Relaxed surfaces of Ti2NbWC4 (I-4m2)

Miller indices refer to the conventional cell with roughly a = 4.4 Å, c = 8.8 Å. A slab's termination, or an adsorbate's site, needn't be the most stable one. Unless it was free, the lattice is the bulk crystal's, which may come from another functional.

A (001) slab (12 C, 3 Nb, 6 Ti and 3 W atoms), relaxed in r2SCAN with the first 8 atoms held:
24
Lattice="4.3644 0 0 0 4.3644 0 0 0 25.7735" pbc="T T F"
C 0 0 11.833
Ti 2.182 0 11.798
W 0 2.182 11.798
C 2.182 2.182 11.763
Ti 0 0 13.985
C 2.182 0 13.959
C 0 2.182 14.01
Nb 2.182 2.182 13.985
C 0 0 7.345
C 2.182 2.182 7.42
Ti 0 2.182 7.525
W 2.182 0 7.59
Nb 0 0 9.64
C 2.182 0 9.613
C 0 2.182 9.576
Ti 2.182 2.182 9.639
W 2.182 0 16.15
Ti 0 2.182 16.141
C 0 0 16.165
C 2.182 2.182 16.216
Nb 0 0 18.249
Ti 2.182 2.182 18.262
C 2.182 0 18.423
C 0 2.182 18.357

A (100) slab (20 C, 5 Nb, 10 Ti and 5 W atoms), relaxed in r2SCAN:
40
Lattice="4.3644 0 0 0 8.7461 0 0 0 23.5089" pbc="T T F"
C 2.182 4.381 7.341
C 2.182 8.73 7.331
C 0 2.157 7.377
C 0 6.584 7.363
Ti 2.182 2.169 7.473
Nb 0 4.378 7.488
Ti 0 8.74 7.474
W 2.182 6.573 7.579
C 2.182 2.222 9.549
C 0 4.387 9.536
Nb 2.182 0.036 9.607
W 0 2.157 9.587
Ti 2.182 4.334 9.605
C 2.182 6.53 9.572
Ti 0 6.598 9.596
C 0 8.728 9.556
Ti 0 0.018 11.754
C 2.182 0.027 11.754
C 0 2.155 11.754
Ti 2.182 2.198 11.754
C 2.182 4.349 11.754
Nb 0 4.376 11.754
W 2.182 6.546 11.754
C 0 6.593 11.754
Nb 2.182 0.036 13.901
W 0 2.157 13.921
Ti 2.182 4.334 13.904
C 2.182 6.53 13.936
Ti 0 6.598 13.912
C 2.182 2.222 13.96
C 0 4.387 13.972
C 0 8.728 13.952
W 2.182 6.573 15.929
Ti 2.182 2.169 16.036
Nb 0 4.378 16.021
Ti 0 8.74 16.035
C 0 2.157 16.132
C 0 6.584 16.146
C 2.182 4.381 16.168
C 2.182 8.73 16.178
